Relaxed surfaces of Os3Sn4O14 (Pmn21)

Miller indices refer to the conventional cell with roughly a = 3.2 Å, b = 32.5 Å, c = 4.6 Å. A slab's termination, or an adsorbate's site, needn't be the most stable one. Unless it was free, the lattice is the bulk crystal's, which may come from another functional.

A (010) slab (56 O, 12 Os and 16 Sn atoms), relaxed in RPBE with the first 68 atoms held:
84
Lattice="5.7464 0 0 -2.0972 5.35 0 0 0 46.7945" pbc="T T F"
Sn 5.741 0.003 10.613
Sn 1.82 2.678 10.613
O 1.691 0.806 11.55
O 3.516 3.481 11.55
O 4.568 0.804 12.178
O 0.646 3.479 12.178
Sn 2.868 0.003 13.099
Sn 4.693 2.678 13.099
O 3.001 1.872 14.047
O -0.92 4.547 14.047
O 0.121 1.877 14.667
O 1.946 4.552 14.667
Sn 5.741 0.004 15.585
Sn 1.819 2.679 15.585
O 1.674 0.818 16.552
O 3.499 3.493 16.552
O 4.555 0.813 17.143
O 0.633 3.488 17.143
Sn -1.047 2.674 18.068
Sn 0.778 5.349 18.068
O 3.013 1.865 19.06
O -0.909 4.54 19.06
O 0.225 1.806 19.577
O 2.05 4.481 19.577
Os 5.728 0.012 20.466
Os 1.806 2.687 20.466
O 1.642 0.84 21.307
O 3.466 3.515 21.307
O 4.523 0.835 21.755
O 0.601 3.51 21.755
Os -1.046 2.673 22.618
Os 0.779 5.348 22.618
O 3.067 1.828 23.497
O -0.855 4.503 23.497
O 0.194 1.827 23.93
O 2.019 4.502 23.93
Os 1.829 2.672 24.805
Os -2.093 5.347 24.805
O 1.64 0.841 25.676
O 3.464 3.516 25.676
O 4.513 0.841 26.106
O 0.591 3.516 26.106
Os -1.045 2.672 26.978
Os 0.78 5.347 26.978
O 3.067 1.827 27.852
O -0.854 4.502 27.852
O 0.194 1.828 28.286
O 2.018 4.503 28.286
Os 1.828 2.673 29.164
Os -2.094 5.348 29.164
O 1.65 0.835 30.028
O 3.474 3.51 30.028
O 4.515 0.84 30.476
O 0.593 3.515 30.476
Os 2.855 0.012 31.316
Os 4.68 2.687 31.316
O 3.099 1.806 32.205
O -0.823 4.481 32.205
O 0.139 1.865 32.722
O 1.964 4.54 32.722
Sn 1.826 2.674 33.714
Sn -2.095 5.349 33.714
O 1.682 0.813 34.64
O 3.506 3.488 34.64
O 4.547 0.818 35.231
O 0.626 3.493 35.231
Sn 2.868 0.004 36.198
Sn 4.692 2.679 36.198
O 4.336 0.961 7.046
O 0.415 3.636 7.046
Sn -1.002 2.643 8.116
Sn 0.823 5.318 8.116
O 2.887 1.95 8.98
O -1.034 4.625 8.98
O 0.077 1.907 9.721
O 1.902 4.582 9.721
O 2.955 1.904 37.092
O -0.967 4.579 37.092
O 0.021 1.945 37.821
O 1.846 4.62 37.821
Sn 1.873 2.642 38.696
Sn -2.049 5.317 38.696
O 1.462 0.963 39.767
O 3.287 3.638 39.767

A (010) slab with O added as an adsorbate (57 O, 12 Os and 16 Sn atoms), relaxed in RPBE with the first 76 atoms held:
85
Lattice="-2.0972 5.35 0 -5.7464 0 0 0 0 46.7945" pbc="T T F"
O -4.284 0.963 5.778
O -2.46 3.638 5.778
Sn -3.874 2.642 6.849
Sn -7.795 5.317 6.849
O -5.725 1.945 7.724
O -3.901 4.62 7.724
O -2.792 1.904 8.453
O -6.714 4.579 8.453
Sn -2.879 0.004 9.347
Sn -1.054 2.679 9.347
O -1.199 0.818 10.314
O -5.121 3.493 10.314
O -4.065 0.813 10.905
O -2.24 3.488 10.905
Sn -3.92 2.674 11.83
Sn -7.842 5.349 11.83
O -5.607 1.865 12.822
O -3.782 4.54 12.822
O -2.648 1.806 13.339
O -6.57 4.481 13.339
Os -2.891 0.012 14.228
Os -1.067 2.687 14.228
O -1.231 0.84 15.069
O -5.153 3.515 15.069
O -4.097 0.835 15.517
O -2.272 3.51 15.517
Os -3.919 2.673 16.38
Os -7.841 5.348 16.38
O -5.553 1.828 17.259
O -3.728 4.503 17.259
O -2.679 1.827 17.692
O -6.601 4.502 17.692
Os -6.791 2.672 18.567
Os -4.966 5.347 18.567
O -1.233 0.841 19.438
O -5.155 3.516 19.438
O -4.107 0.841 19.868
O -2.282 3.516 19.868
Os -3.918 2.672 20.74
Os -7.84 5.347 20.74
O -5.552 1.827 21.614
O -3.728 4.502 21.614
O -2.679 1.828 22.048
O -6.601 4.503 22.048
Os -6.792 2.673 22.926
Os -4.967 5.348 22.926
O -1.224 0.835 23.79
O -5.145 3.51 23.79
O -4.105 0.84 24.238
O -2.28 3.515 24.238
Os -0.018 0.012 25.078
Os -3.94 2.687 25.078
O -5.521 1.806 25.967
O -3.696 4.481 25.967
O -2.734 1.865 26.484
O -6.655 4.54 26.484
Sn -6.793 2.674 27.476
Sn -4.969 5.349 27.476
O -1.191 0.813 28.402
O -5.113 3.488 28.402
O -4.072 0.818 28.993
O -2.248 3.493 28.993
Sn -0.005 0.004 29.96
Sn -3.927 2.679 29.96
O -5.625 1.877 30.878
O -3.8 4.552 30.878
O -2.745 1.872 31.497
O -6.667 4.547 31.497
Sn -2.878 0.003 32.445
Sn -1.053 2.678 32.445
O -1.178 0.804 33.366
O -5.1 3.479 33.366
O -4.055 0.806 33.995
O -2.231 3.481 33.995
Sn -0.005 0.003 34.931
Sn -3.927 2.678 34.931
O -3.816 4.572 35.804
O -5.669 1.889 35.863
O -6.682 4.561 36.526
O -2.893 1.953 36.568
Sn -4.918 5.326 37.369
Sn -1.087 2.618 37.479
O -1.367 0.847 38.417
O -5 3.558 38.471
O -6.394 3.704 39.151

A (010) slab with O added as an adsorbate (57 O, 12 Os and 16 Sn atoms), relaxed in RPBE with the first 76 atoms held:
85
Lattice="-2.0972 5.35 0 -5.7464 0 0 0 0 46.7945" pbc="T T F"
O -1.41 0.961 5.796
O -5.332 3.636 5.796
Sn -6.748 2.643 6.866
Sn -4.924 5.318 6.866
O -2.859 1.95 7.73
O -6.781 4.625 7.73
O -5.669 1.907 8.471
O -3.844 4.582 8.471
Sn -0.005 0.003 9.363
Sn -3.927 2.678 9.363
O -4.055 0.806 10.3
O -2.231 3.481 10.3
O -1.178 0.804 10.928
O -5.1 3.479 10.928
Sn -2.878 0.003 11.849
Sn -1.053 2.678 11.849
O -2.745 1.872 12.797
O -6.667 4.547 12.797
O -5.625 1.877 13.417
O -3.8 4.552 13.417
Sn -0.005 0.004 14.335
Sn -3.927 2.679 14.335
O -4.072 0.818 15.302
O -2.248 3.493 15.302
O -1.191 0.813 15.893
O -5.113 3.488 15.893
Sn -6.793 2.674 16.818
Sn -4.969 5.349 16.818
O -2.734 1.865 17.81
O -6.655 4.54 17.81
O -5.521 1.806 18.327
O -3.696 4.481 18.327
Os -0.018 0.012 19.216
Os -3.94 2.687 19.216
O -4.105 0.84 20.057
O -2.28 3.515 20.057
O -1.224 0.835 20.505
O -5.145 3.51 20.505
Os -6.792 2.673 21.368
Os -4.967 5.348 21.368
O -2.679 1.828 22.247
O -6.601 4.503 22.247
O -5.552 1.827 22.68
O -3.728 4.502 22.68
Os -3.918 2.672 23.555
Os -7.84 5.347 23.555
O -4.107 0.841 24.426
O -2.282 3.516 24.426
O -1.233 0.841 24.856
O -5.155 3.516 24.856
Os -6.791 2.672 25.728
Os -4.966 5.347 25.728
O -2.679 1.827 26.602
O -6.601 4.502 26.602
O -5.553 1.828 27.036
O -3.728 4.503 27.036
Os -3.919 2.673 27.914
Os -7.841 5.348 27.914
O -4.097 0.835 28.778
O -2.272 3.51 28.778
O -1.231 0.84 29.226
O -5.153 3.515 29.226
Os -2.891 0.012 30.066
Os -1.067 2.687 30.066
O -2.648 1.806 30.955
O -6.57 4.481 30.955
O -5.607 1.865 31.472
O -3.782 4.54 31.472
Sn -3.92 2.674 32.464
Sn -7.842 5.349 32.464
O -4.065 0.813 33.39
O -2.24 3.488 33.39
O -1.199 0.818 33.981
O -5.121 3.493 33.981
Sn -2.879 0.004 34.948
Sn -1.054 2.679 34.948
O -6.691 4.554 35.827
O -2.774 1.909 35.883
O -5.631 1.874 36.531
O -3.911 4.648 36.571
Sn -7.798 5.307 37.392
Sn -3.884 2.73 37.493
O -2.344 3.641 38.442
O -4.082 0.682 38.49
O -4.748 1.924 39.159

A (010) slab with Cl added as an adsorbate (1 Cl, 56 O, 12 Os and 16 Sn atoms), relaxed in RPBE with the first 76 atoms held:
85
Lattice="-2.0972 5.35 0 -5.7464 0 0 0 0 46.7945" pbc="T T F"
O -1.41 0.961 5.796
O -5.332 3.636 5.796
Sn -6.748 2.643 6.866
Sn -4.924 5.318 6.866
O -2.859 1.95 7.73
O -6.781 4.625 7.73
O -5.669 1.907 8.471
O -3.844 4.582 8.471
Sn -0.005 0.003 9.363
Sn -3.927 2.678 9.363
O -4.055 0.806 10.3
O -2.231 3.481 10.3
O -1.178 0.804 10.928
O -5.1 3.479 10.928
Sn -2.878 0.003 11.849
Sn -1.053 2.678 11.849
O -2.745 1.872 12.797
O -6.667 4.547 12.797
O -5.625 1.877 13.417
O -3.8 4.552 13.417
Sn -0.005 0.004 14.335
Sn -3.927 2.679 14.335
O -4.072 0.818 15.302
O -2.248 3.493 15.302
O -1.191 0.813 15.893
O -5.113 3.488 15.893
Sn -6.793 2.674 16.818
Sn -4.969 5.349 16.818
O -2.734 1.865 17.81
O -6.655 4.54 17.81
O -5.521 1.806 18.327
O -3.696 4.481 18.327
Os -0.018 0.012 19.216
Os -3.94 2.687 19.216
O -4.105 0.84 20.057
O -2.28 3.515 20.057
O -1.224 0.835 20.505
O -5.145 3.51 20.505
Os -6.792 2.673 21.368
Os -4.967 5.348 21.368
O -2.679 1.828 22.247
O -6.601 4.503 22.247
O -5.552 1.827 22.68
O -3.728 4.502 22.68
Os -3.918 2.672 23.555
Os -7.84 5.347 23.555
O -4.107 0.841 24.426
O -2.282 3.516 24.426
O -1.233 0.841 24.856
O -5.155 3.516 24.856
Os -6.791 2.672 25.728
Os -4.966 5.347 25.728
O -2.679 1.827 26.602
O -6.601 4.502 26.602
O -5.553 1.828 27.036
O -3.728 4.503 27.036
Os -3.919 2.673 27.914
Os -7.841 5.348 27.914
O -4.097 0.835 28.778
O -2.272 3.51 28.778
O -1.231 0.84 29.226
O -5.153 3.515 29.226
Os -2.891 0.012 30.066
Os -1.067 2.687 30.066
O -2.648 1.806 30.955
O -6.57 4.481 30.955
O -5.607 1.865 31.472
O -3.782 4.54 31.472
Sn -3.92 2.674 32.464
Sn -7.842 5.349 32.464
O -4.065 0.813 33.39
O -2.24 3.488 33.39
O -1.199 0.818 33.981
O -5.121 3.493 33.981
Sn -2.879 0.004 34.948
Sn -1.054 2.679 34.948
O -2.774 1.892 35.779
O -6.724 4.586 35.823
O -5.664 1.93 36.499
O -3.864 4.569 36.499
Sn -3.846 2.623 37.383
Sn -0.023 0.016 37.526
O -4.151 0.918 38.41
O -2.369 3.529 38.41
Cl -1.335 0.911 39.431

A (010) slab with Cl added as an adsorbate (1 Cl, 56 O, 12 Os and 16 Sn atoms), relaxed in RPBE with the first 76 atoms held:
85
Lattice="-2.0972 5.35 0 -5.7464 0 0 0 0 46.7945" pbc="T T F"
O -4.284 0.963 5.778
O -2.46 3.638 5.778
Sn -3.874 2.642 6.849
Sn -7.795 5.317 6.849
O -5.725 1.945 7.724
O -3.901 4.62 7.724
O -2.792 1.904 8.453
O -6.714 4.579 8.453
Sn -2.879 0.004 9.347
Sn -1.054 2.679 9.347
O -1.199 0.818 10.314
O -5.121 3.493 10.314
O -4.065 0.813 10.905
O -2.24 3.488 10.905
Sn -3.92 2.674 11.83
Sn -7.842 5.349 11.83
O -5.607 1.865 12.822
O -3.782 4.54 12.822
O -2.648 1.806 13.339
O -6.57 4.481 13.339
Os -2.891 0.012 14.228
Os -1.067 2.687 14.228
O -1.231 0.84 15.069
O -5.153 3.515 15.069
O -4.097 0.835 15.517
O -2.272 3.51 15.517
Os -3.919 2.673 16.38
Os -7.841 5.348 16.38
O -5.553 1.828 17.259
O -3.728 4.503 17.259
O -2.679 1.827 17.692
O -6.601 4.502 17.692
Os -6.791 2.672 18.567
Os -4.966 5.347 18.567
O -1.233 0.841 19.438
O -5.155 3.516 19.438
O -4.107 0.841 19.868
O -2.282 3.516 19.868
Os -3.918 2.672 20.74
Os -7.84 5.347 20.74
O -5.552 1.827 21.614
O -3.728 4.502 21.614
O -2.679 1.828 22.048
O -6.601 4.503 22.048
Os -6.792 2.673 22.926
Os -4.967 5.348 22.926
O -1.224 0.835 23.79
O -5.145 3.51 23.79
O -4.105 0.84 24.238
O -2.28 3.515 24.238
Os -0.018 0.012 25.078
Os -3.94 2.687 25.078
O -5.521 1.806 25.967
O -3.696 4.481 25.967
O -2.734 1.865 26.484
O -6.655 4.54 26.484
Sn -6.793 2.674 27.476
Sn -4.969 5.349 27.476
O -1.191 0.813 28.402
O -5.113 3.488 28.402
O -4.072 0.818 28.993
O -2.248 3.493 28.993
Sn -0.005 0.004 29.96
Sn -3.927 2.679 29.96
O -5.625 1.877 30.878
O -3.8 4.552 30.878
O -2.745 1.872 31.497
O -6.667 4.547 31.497
Sn -2.878 0.003 32.445
Sn -1.053 2.678 32.445
O -1.178 0.804 33.366
O -5.1 3.479 33.366
O -4.055 0.806 33.995
O -2.231 3.481 33.995
Sn -0.005 0.003 34.931
Sn -3.927 2.678 34.931
O -5.637 1.885 35.797
O -3.845 4.583 35.836
O -2.793 1.935 36.502
O -6.742 4.569 36.502
Sn -6.726 2.628 37.375
Sn -2.898 0.017 37.496
O -1.312 0.939 38.44
O -5.274 3.553 38.44
Cl -4.257 0.943 39.377
